Relaxed structures from a DFT study of the (10-14) twin boundary in WC-type TaN

They can include metastable forms and reference structures, such as a clean host or a free molecule. Learned potentials proposed many of the starting structures, and made any amorphous part.

One form of the boundary (72 N and 72 Ta atoms), relaxed in r2SCAN:
144
Lattice="5.873 0 0 2.9365 10.5735 0 0 0 25.7264" pbc="T T T"
N 2.937 10.461 0.264
N 5.873 10.463 0.261
Ta 4.402 6.007 0.487
Ta 7.344 6.007 0.487
N 1.47 2.358 0.961
N 4.403 2.358 0.961
Ta 2.937 8.453 1.164
Ta 5.873 8.454 1.165
N 2.937 4.803 1.651
N 5.873 4.796 1.651
Ta 1.469 0.336 1.876
Ta 4.404 0.336 1.876
N 4.404 7.244 2.323
N 7.342 7.244 2.323
Ta 2.937 2.781 2.583
Ta 5.873 2.778 2.578
N 2.937 9.714 2.995
N 5.873 9.713 2.996
Ta 1.443 5.182 3.305
Ta 4.43 5.182 3.305
N 1.472 1.621 3.772
N 4.401 1.621 3.772
Ta 2.937 7.645 3.92
Ta 5.873 7.644 3.915
N 2.937 3.987 4.328
N 5.873 3.985 4.27
Ta 4.399 10.194 4.628
Ta 7.347 10.194 4.628
N 4.428 6.424 5.219
N 7.318 6.424 5.219
Ta 2.937 2.03 5.444
Ta 5.873 2.157 5.429
N 2.937 8.975 5.482
N 5.873 8.964 5.483
Ta 2.937 5.009 6.01
N 1.46 1.022 6.661
N 4.413 1.022 6.661
Ta 4.416 8.03 6.665
Ta 7.33 8.03 6.665
Ta 5.873 5.536 6.944
Ta 1.484 3.107 7.755
Ta 4.389 3.107 7.755
N 2.937 9.049 7.883
N 5.873 9.073 7.877
Ta 5.873 0.565 8.349
N 4.466 6.718 8.333
N 7.28 6.718 8.333
Ta 2.937 0.574 8.36
N 5.873 4.254 8.884
N 2.937 4.179 9.033
Ta 4.411 8.698 9.327
Ta 7.335 8.698 9.327
N 1.466 1.752 9.577
N 4.407 1.752 9.577
Ta 2.937 6.204 9.82
Ta 5.873 6.23 9.867
N 2.937 9.915 10.408
N 5.873 9.915 10.408
Ta 1.474 3.782 10.547
Ta 4.399 3.782 10.547
N 4.402 7.421 11.078
N 7.344 7.421 11.078
Ta 2.937 1.334 11.23
Ta 5.873 1.337 11.225
N 2.937 4.986 11.722
N 5.873 4.988 11.737
Ta 4.404 9.473 12.003
Ta 7.342 9.473 12.003
N 1.468 2.54 12.402
N 4.405 2.54 12.402
Ta 2.937 7.007 12.657
Ta 5.873 7.006 12.67
N 2.937 0.111 13.124
N 5.873 0.113 13.127
Ta 1.466 4.567 13.35
Ta 4.407 4.567 13.35
N 4.407 8.216 13.824
N 7.339 8.216 13.824
Ta 2.937 2.12 14.028
Ta 5.873 2.121 14.028
N 2.937 5.777 14.514
N 5.873 5.771 14.514
Ta 4.406 10.238 14.739
Ta 7.34 10.238 14.739
N 1.467 3.33 15.186
N 4.406 3.33 15.186
Ta 2.937 7.796 15.441
Ta 5.873 7.793 15.446
N 2.937 0.861 15.859
N 5.873 0.859 15.858
Ta 4.38 5.392 16.168
Ta 7.366 5.392 16.168
N 4.408 8.953 16.635
N 7.338 8.953 16.635
Ta 2.937 2.93 16.778
Ta 5.873 2.928 16.783
N 2.937 6.588 17.133
N 5.873 6.587 17.191
Ta 1.462 0.38 17.491
Ta 4.411 0.38 17.491
N 1.491 4.149 18.082
N 4.382 4.149 18.082
N 2.937 1.609 18.346
N 5.873 1.598 18.345
Ta 2.937 8.416 18.292
Ta 5.873 8.543 18.307
Ta 5.873 5.564 18.873
Ta 1.48 2.543 19.528
Ta 4.393 2.543 19.528
N 4.396 9.551 19.524
N 7.35 9.551 19.524
Ta 2.937 5.037 19.807
Ta 4.421 7.466 20.619
Ta 7.325 7.466 20.619
N 2.937 1.5 20.74
N 5.873 1.524 20.746
N 1.53 3.856 21.197
N 4.343 3.856 21.197
Ta 2.937 10.009 21.213
Ta 5.873 9.999 21.223
N 2.937 6.32 21.747
N 5.873 6.394 21.896
Ta 1.474 1.876 22.19
Ta 4.399 1.876 22.19
N 4.403 8.821 22.44
N 7.343 8.821 22.44
Ta 2.937 4.343 22.73
Ta 5.873 4.369 22.683
N 2.937 0.658 23.271
N 5.873 0.658 23.271
Ta 4.411 6.792 23.41
Ta 7.335 6.792 23.41
N 1.466 3.152 23.941
N 4.407 3.152 23.941
Ta 2.937 9.236 24.089
Ta 5.873 9.24 24.093
N 2.937 5.585 24.601
N 5.873 5.588 24.585
Ta 1.468 1.101 24.866
Ta 4.405 1.101 24.866
N 4.405 8.034 25.265
N 7.341 8.034 25.265
Ta 2.937 3.568 25.533
Ta 5.873 3.567 25.52

One form of the boundary (34 N and 34 Ta atoms), relaxed in r2SCAN:
68
Lattice="2.9365 0 0 0 10.5735 0 0 0 24.2269" pbc="T T T"
N 0.734 3.97 0.141
Ta 2.202 10.066 0.473
N 2.202 6.401 0.875
Ta 0.734 1.949 1.103
N 0.734 8.858 1.624
Ta 2.202 4.404 1.767
N 2.202 0.735 2.28
Ta 0.734 6.835 2.519
N 0.734 3.218 2.899
Ta 2.202 9.206 3.317
N 2.202 5.685 3.665
Ta 0.734 1.136 3.859
N 0.734 8.031 4.258
Ta 2.202 3.717 4.522
N 2.202 10.497 5.204
N 0.734 2.514 5.379
Ta 0.734 6.191 5.354
Ta 2.202 1.585 6.542
N 2.202 5.068 6.56
Ta 0.734 9.61 6.77
Ta 2.202 7.136 7.652
N 0.734 2.537 7.789
N 2.202 0.13 8.139
Ta 0.734 4.615 8.244
N 0.734 8.309 8.785
Ta 2.202 2.172 9.226
N 2.202 5.814 9.442
Ta 0.734 10.273 9.757
N 0.734 3.398 10.291
Ta 2.202 7.853 10.413
N 2.202 0.904 10.979
Ta 0.734 5.396 11.099
N 0.734 9.051 11.596
Ta 2.202 2.964 11.9
N 2.202 6.603 12.254
Ta 0.734 0.508 12.586
N 0.734 4.173 12.989
Ta 2.202 8.624 13.216
N 2.202 1.716 13.738
Ta 0.734 6.169 13.881
N 0.734 9.838 14.394
Ta 2.202 3.738 14.633
N 2.202 7.356 15.013
Ta 0.734 1.367 15.43
N 0.734 4.888 15.779
Ta 2.202 9.438 15.972
N 2.202 2.542 16.371
Ta 0.734 6.856 16.635
N 0.734 0.077 17.317
Ta 2.202 4.382 17.468
N 2.202 8.059 17.493
N 0.734 5.506 18.674
Ta 0.734 8.989 18.656
Ta 2.202 0.963 18.884
Ta 0.734 3.437 19.765
N 2.202 8.037 19.902
N 0.734 10.443 20.252
Ta 2.202 5.958 20.357
N 2.202 2.265 20.899
Ta 0.734 8.401 21.339
N 0.734 4.76 21.556
Ta 2.202 0.3 21.87
N 2.202 7.175 22.404
Ta 0.734 2.72 22.526
N 0.734 9.669 23.092
Ta 2.202 5.178 23.213
N 2.202 1.522 23.71
Ta 0.734 7.61 24.013

One form of the boundary (36 N and 36 Ta atoms), relaxed in r2SCAN:
72
Lattice="2.9365 0 0 0 10.5735 0 0 0 25.4993" pbc="T T T"
N 0 3.633 0.336
Ta 1.468 9.765 0.469
N 1.468 6.085 1.024
Ta 0 1.618 1.219
N 0 8.547 1.649
Ta 1.468 4.063 1.959
N 1.468 0.417 2.352
Ta 0 6.508 2.626
N 0 2.853 3.107
Ta 1.468 8.976 3.238
N 1.468 5.316 3.825
Ta 0 0.809 4.008
N 0 7.793 4.393
Ta 1.468 3.238 4.721
N 1.468 10.238 5.006
Ta 0 5.867 5.482
N 0 1.917 5.871
Ta 1.468 8.301 5.974
Ta 1.468 0.304 7.1
N 0 9.302 7.104
Ta 0 3.556 7.155
N 0 5.503 7.663
N 1.468 2.966 8.439
Ta 0 7.47 8.357
N 0 0.623 8.812
Ta 1.468 5.031 9.194
N 1.468 8.545 9.66
Ta 0 2.5 9.864
N 0 6.167 10.339
Ta 1.468 0.011 10.358
N 1.468 3.726 11.034
Ta 0 8.175 11.188
N 0 1.229 11.621
Ta 1.468 5.736 11.94
N 1.468 9.383 12.335
Ta 0 3.278 12.602
N 0 6.941 13.086
Ta 1.468 0.809 13.219
N 1.468 4.489 13.774
Ta 0 8.955 13.968
N 0 2.026 14.399
Ta 1.468 6.51 14.708
N 1.468 10.157 15.102
Ta 0 4.065 15.376
N 0 7.72 15.857
Ta 1.468 1.597 15.988
N 1.468 5.258 16.575
Ta 0 9.764 16.757
N 0 2.78 17.142
Ta 1.468 7.336 17.471
N 1.468 0.336 17.756
Ta 0 4.706 18.232
N 0 8.657 18.62
Ta 1.468 2.273 18.724
Ta 1.468 10.27 19.849
N 0 1.272 19.854
Ta 0 7.018 19.905
N 0 5.071 20.413
Ta 0 3.103 21.107
N 1.468 7.607 21.189
N 0 9.951 21.562
Ta 1.468 5.543 21.944
N 1.468 2.028 22.41
Ta 0 8.074 22.614
N 0 4.406 23.089
Ta 1.468 10.563 23.108
N 1.468 6.848 23.783
Ta 0 2.399 23.937
N 0 9.344 24.37
Ta 1.468 4.837 24.69
N 1.468 1.19 25.084
Ta 0 7.295 25.352

One form of the boundary (34 N and 34 Ta atoms), relaxed in r2SCAN:
68
Lattice="2.9365 0 0 0 10.5735 0 0 0 24.3902" pbc="T T T"
N 0.734 3.988 0.152
Ta 2.202 10.083 0.396
N 2.202 6.411 0.9
Ta 0.734 1.962 1.056
N 0.734 8.871 1.584
Ta 2.202 4.408 1.778
N 2.202 0.754 2.21
Ta 0.734 6.842 2.523
N 0.734 3.209 2.904
Ta 2.202 9.275 3.198
N 2.202 5.67 3.717
Ta 0.734 1.159 3.8
N 0.734 8.077 4.251
Ta 2.202 3.641 4.551
N 2.202 10.522 5.01
N 0.734 2.416 5.414
Ta 0.734 6.091 5.372
Ta 0.734 9.08 5.98
Ta 2.202 1.401 6.617
N 2.202 5.083 6.609
Ta 2.202 7.169 7.699
N 0.734 2.544 7.806
N 2.202 0.262 8.336
Ta 0.734 4.618 8.299
N 0.734 8.215 8.941
Ta 2.202 2.198 9.265
N 2.202 5.802 9.526
Ta 0.734 10.284 9.753
N 0.734 3.4 10.362
Ta 2.202 7.828 10.474
N 2.202 0.916 11.023
Ta 0.734 5.384 11.174
N 0.734 9.047 11.653
Ta 2.202 2.959 11.956
N 2.202 6.585 12.347
Ta 0.734 0.491 12.591
N 0.734 4.163 13.096
Ta 2.202 8.612 13.251
N 2.202 1.703 13.78
Ta 0.734 6.166 13.974
N 0.734 9.82 14.405
Ta 2.202 3.732 14.718
N 2.202 7.365 15.099
Ta 0.734 1.298 15.394
N 0.734 4.904 15.912
Ta 2.202 9.414 15.995
N 2.202 2.497 16.446
Ta 0.734 6.933 16.746
N 0.734 0.051 17.205
Ta 2.202 4.482 17.567
N 2.202 8.158 17.609
Ta 2.202 1.494 18.175
N 0.734 5.491 18.804
Ta 0.734 9.172 18.812
Ta 0.734 3.405 19.895
N 2.202 8.029 20.001
Ta 2.202 5.955 20.494
N 0.734 10.312 20.531
N 2.202 2.358 21.136
Ta 0.734 8.375 21.46
N 0.734 4.772 21.721
Ta 2.202 0.29 21.948
N 2.202 7.173 22.557
Ta 0.734 2.746 22.669
N 0.734 9.658 23.218
Ta 2.202 5.19 23.369
N 2.202 1.527 23.848
Ta 0.734 7.615 24.151

The cleaved cell (36 N and 36 Ta atoms, net moment 0.4 μB), relaxed in r2SCAN with forces of up to 0.11 eV/Å left:
72
Lattice="2.9365 0 0 0 10.5735 0 0 0 38.4993" pbc="T T F"
Ta 0.002 3.778 6.497
N 0.002 5.603 7.076
N 1.47 2.969 7.695
Ta 0.002 7.427 7.993
N 0.002 0.484 8.565
Ta 1.47 5.014 8.609
Ta 0.002 2.445 9.21
N 1.47 8.493 9.172
Ta 1.47 0.033 9.822
N 0.002 6.17 9.773
N 1.47 3.711 10.427
Ta 0.002 8.151 10.713
N 0.002 1.276 11.121
Ta 1.47 5.706 11.389
N 1.47 9.361 11.835
Ta 0.002 3.263 12.021
N 0.002 6.912 12.555
Ta 1.47 0.81 12.692
N 1.47 4.469 13.217
Ta 0.002 8.943 13.455
N 0.002 2.026 13.857
Ta 1.47 6.49 14.17
N 1.47 10.147 14.578
Ta 0.002 4.049 14.823
N 0.002 7.703 15.326
Ta 1.47 1.588 15.45
N 1.47 5.24 16.031
Ta 0.002 9.754 16.229
N 0.002 2.77 16.601
Ta 1.47 7.321 16.934
N 1.47 0.325 17.223
Ta 0.002 4.693 17.689
N 0.002 8.644 18.086
Ta 1.47 2.265 18.188
N 0.002 1.262 19.317
Ta 1.47 10.26 19.311
Ta 0.002 7.004 19.369
N 0.002 5.06 19.877
Ta 0.002 3.094 20.567
N 1.47 7.593 20.654
N 0.002 9.936 21.023
Ta 1.47 5.531 21.411
N 1.47 2.017 21.869
Ta 0.002 8.058 22.079
N 0.002 4.396 22.558
Ta 1.47 10.551 22.567
N 1.47 6.833 23.254
Ta 0.002 2.389 23.395
N 0.002 9.331 23.834
Ta 1.47 4.823 24.162
N 1.47 1.179 24.541
Ta 0.002 7.277 24.82
N 0.002 3.627 25.312
Ta 1.47 9.751 25.424
N 1.47 6.066 25.997
Ta 0.002 1.617 26.163
N 0.002 8.531 26.62
Ta 1.47 4.048 26.949
N 1.47 0.41 27.278
Ta 0.002 6.488 27.606
N 0.002 2.866 28.095
Ta 1.47 8.927 28.198
N 1.47 5.317 28.788
Ta 0.002 0.831 28.885
N 0.002 7.787 29.416
Ta 1.47 3.278 29.816
N 1.47 10.185 29.811
Ta 0.002 5.82 30.398
N 0.002 2.009 30.862
Ta 1.47 8.343 31.08
Ta 1.47 0.554 31.484
N 0.002 9.722 32.002

The cleaved cell (36 N and 36 Ta atoms, net moment 0.4 μB), relaxed in r2SCAN:
72
Lattice="2.9365 0 0 0 10.5735 0 0 0 38.4993" pbc="T T F"
N 0.002 5.706 6.335
Ta 0.002 7.478 7.042
N 0.002 0.689 7.646
Ta 1.47 5.014 7.596
Ta 0.002 2.488 8.334
N 1.47 8.542 8.278
N 0.002 6.176 8.883
Ta 1.47 0.017 8.958
N 1.47 3.721 9.543
Ta 0.002 8.168 9.805
N 0.002 1.257 10.22
Ta 1.47 5.724 10.465
N 1.47 9.387 10.934
Ta 0.002 3.287 11.121
N 0.002 6.93 11.65
Ta 1.47 0.829 11.798
N 1.47 4.494 12.314
Ta 0.002 8.961 12.547
N 0.002 2.044 12.958
Ta 1.47 6.509 13.259
N 1.47 10.166 13.677
Ta 0.002 4.07 13.918
N 0.002 7.722 14.422
Ta 1.47 1.609 14.549
N 1.47 5.262 15.127
Ta 0.002 9.772 15.325
N 0.002 2.791 15.699
Ta 1.47 7.34 16.03
N 1.47 0.344 16.32
Ta 0.002 4.714 16.784
N 0.002 8.666 17.187
Ta 1.47 2.282 17.282
N 0.002 1.276 18.412
Ta 1.47 10.271 18.405
Ta 0.002 7.024 18.466
N 0.002 5.077 18.97
Ta 0.002 3.108 19.661
N 1.47 7.606 19.755
N 0.002 9.948 20.121
Ta 1.47 5.545 20.504
N 1.47 2.027 20.959
Ta 0.002 8.07 21.182
N 0.002 4.409 21.646
Ta 1.47 10.559 21.664
N 1.47 6.847 22.354
Ta 0.002 2.4 22.482
N 0.002 9.337 22.936
Ta 1.47 4.84 23.248
N 1.47 1.184 23.625
Ta 0.002 7.288 23.931
N 0.002 3.638 24.385
Ta 1.47 9.752 24.53
N 1.47 6.087 25.109
Ta 0.002 1.62 25.242
N 0.002 8.534 25.736
Ta 1.47 4.069 26.007
N 1.47 0.402 26.37
Ta 0.002 6.504 26.74
N 0.002 2.864 27.12
Ta 1.47 8.95 27.328
N 1.47 5.307 27.921
Ta 0.002 0.809 27.969
N 0.002 7.807 28.561
Ta 1.47 3.256 28.746
N 1.47 10.241 28.984
Ta 0.002 5.825 29.6
N 0.002 1.972 29.774
Ta 1.47 8.367 30.197
Ta 1.47 0.567 30.838
N 0.002 9.676 31.164
Ta 0.002 3.279 31.342
N 1.47 2.301 32.164
